Relaxed surfaces of Rb3TbF6 (I4/mmm)

Miller indices refer to the conventional cell with roughly a = 7.2 Å, c = 9.6 Å. A slab's termination, or an adsorbate's site, needn't be the most stable one. Unless it was free, the lattice is the bulk crystal's, which may come from another functional.

A (101) slab (36 F, 18 Rb and 6 Tb atoms), relaxed in r2SCAN with the first 30 atoms held:
60
Lattice="6.9168 0 0 0.238 12.1145 0 0 0 32.9304" pbc="T T F"
Rb 3.696 5.987 12.208
Rb 0.357 12.044 12.208
F 4.679 1.321 12.537
F 1.34 7.379 12.537
Rb 0.238 3.944 13.627
Rb 3.815 10.002 13.627
F 6.053 0.51 14.717
F 2.713 6.567 14.717
Rb 3.696 1.902 15.046
Rb 0.357 7.959 15.046
F 5.353 5.009 15.159
F 2.013 11.066 15.159
F 1.34 1.725 16.465
F 2.713 4.051 16.465
Tb 3.815 5.917 16.465
F 4.917 7.782 16.465
F 6.291 10.108 16.465
Tb 0.476 11.974 16.465
F 5.618 0.767 17.772
F 2.278 6.825 17.772
Rb 0.357 3.874 17.884
Rb 3.934 9.931 17.884
F 4.917 5.266 18.214
F 1.578 11.323 18.214
Rb 3.815 1.832 19.304
Rb 0.476 7.889 19.304
F 6.291 4.455 20.393
F 2.952 10.512 20.393
Rb 3.934 5.846 20.723
Rb 0.595 11.904 20.723
Rb 1.125 0.566 8.693
F 2.686 2.928 9.138
F 7.091 10.244 9.498
F 6.017 1.947 9.732
Rb 0.603 4.64 9.842
F 2.326 7.553 9.812
Rb 4.315 9.675 9.828
F 3.369 0.327 10.126
F 6.083 7.196 10.19
Tb 4.085 2.32 10.728
Tb 0.714 8.562 10.849
F 5.357 4.024 11.437
F 2.186 10.049 11.568
F 2.471 3.343 11.948
F 6.076 9.478 12.183
F 1.554 2.356 20.747
F 5.16 8.49 20.983
F 5.445 1.784 21.362
F 2.273 7.809 21.493
Tb 6.917 3.271 22.082
Tb 3.546 9.514 22.203
F 1.548 4.637 22.74
F 4.262 11.506 22.804
Rb 3.316 2.158 23.103
F 5.305 4.28 23.118
Rb 7.028 7.193 23.088
F 1.614 9.886 23.198
F 0.54 1.589 23.432
F 4.945 8.905 23.792
Rb 6.506 11.267 24.238

A (101) slab (18 F, 9 Rb and 3 Tb atoms), relaxed in r2SCAN with the first 13 atoms held:
30
Lattice="6.9168 0 0 3.3394 6.0572 0 0 0 31.8407" pbc="T T F"
Rb 0.119 0.07 12.208
F 8.019 4.736 12.537
Rb 3.577 2.113 13.627
F 9.392 5.547 14.717
Rb 7.036 4.155 15.046
F 1.775 1.048 15.159
Tb 0.238 0.141 16.465
F 6.053 2.006 16.465
F 4.679 4.332 16.465
F 8.957 5.29 17.772
Rb 3.696 2.183 17.884
F 1.34 0.791 18.214
Rb 7.155 4.226 19.304
Rb 0.648 0.383 8.606
F 5.99 3.538 8.84
Rb 3.817 2.254 9.774
F 8.838 5.22 9.752
F 8.091 2.263 10.478
F 5.888 5.993 10.478
Tb 7.078 4.18 10.676
F 5.402 3.19 11.738
F 2.629 1.552 20.205
F 5.046 2.98 20.153
Rb 0.469 0.277 21.142
F 4.711 0.275 21.698
F 2.515 3.992 21.698
Tb 3.807 2.248 21.877
F 2.306 1.362 23.166
F 5.303 3.132 23.17
Rb 7.529 4.447 23.539

A (110) slab (18 F, 9 Rb and 3 Tb atoms), relaxed in r2SCAN with the first 12 atoms held:
30
Lattice="6.9168 0 0 -0.238 6.9127 0 0 0 30.823" pbc="T T F"
F 4.441 2.392 12.924
F 2.237 4.521 12.924
Rb 3.458 0 13.879
Rb -0.119 3.456 13.879
F 5.815 1.065 14.834
F 0.864 5.848 14.834
Tb 0 0 16.366
F 1.537 1.591 16.366
Rb 3.339 3.456 16.366
F 5.141 5.322 16.366
F 5.815 1.065 17.899
F 0.864 5.848 17.899
F 6.704 0.206 9.117
Rb 0.103 2.778 9.311
Rb 3.906 6.714 9.311
F 4.338 2.491 9.706
F 2.107 4.647 10.015
Tb 3.346 3.45 11.401
F 1.772 1.901 11.488
F 4.84 5.076 11.488
Rb 0.366 6.329 11.494
Rb 3.29 0.271 18.83
Rb 6.522 3.616 18.83
F 3.743 3.066 18.863
F 1.579 2.19 20.383
F 4.544 5.259 20.383
Rb 6.721 0.189 20.798
Tb 3.145 3.644 20.795
F 1.601 5.136 20.988
F 4.493 2.342 21.758

A (310) slab (30 F, 15 Rb and 5 Tb atoms), relaxed in r2SCAN with the first 16 atoms held:
50
Lattice="9.612 0 0 -4.806 11.1229 0 0 0 27.0229" pbc="T T F"
F 0 9.584 11.456
F 0 4.28 11.972
Rb -2.403 5.561 12.399
Rb 2.403 5.561 12.399
F 0 6.843 12.826
F 0 1.539 13.343
F -2.212 8.898 13.511
Tb 0 8.898 13.511
F 2.212 8.898 13.511
Rb 4.806 8.898 13.511
F 4.806 5.134 13.68
F 0 10.954 14.197
Rb 2.403 1.112 14.624
Rb 7.209 1.112 14.624
F 4.806 2.393 15.051
F 0 8.213 15.567
F 5.04 4.967 8.387
F 3.995 8.614 8.582
Rb 3.146 3.028 8.815
F 0.396 3.155 9.34
F 4.444 0.734 9.401
Tb 4.703 6.801 9.372
Rb -0.083 5.834 9.613
F -2.738 7.117 9.607
F 2.693 5.939 9.683
Rb 2.209 10.61 9.78
Rb -2.283 10.01 10.048
F 0.1 0.111 10.578
Tb 0.063 2.176 11.282
F 7.467 2.032 11.399
F 2.266 2.265 11.537
F 4.733 6.973 11.481
Rb 4.828 1.531 11.914
Rb -0.022 5.143 15.109
F 2.54 4.408 15.486
F 4.879 10.824 15.542
F 6.95 4.642 15.624
Tb 4.743 4.497 15.741
F 4.706 6.563 16.445
Rb 2.283 7.787 16.975
Rb -2.209 7.187 17.243
F 2.113 0.735 17.34
Rb 4.889 0.84 17.41
F 2.738 10.679 17.416
F 0.362 5.94 17.622
F 4.41 3.519 17.683
Tb -4.703 10.995 17.651
Rb 1.66 3.646 18.208
F 5.617 9.182 18.441
F -0.234 1.707 18.636
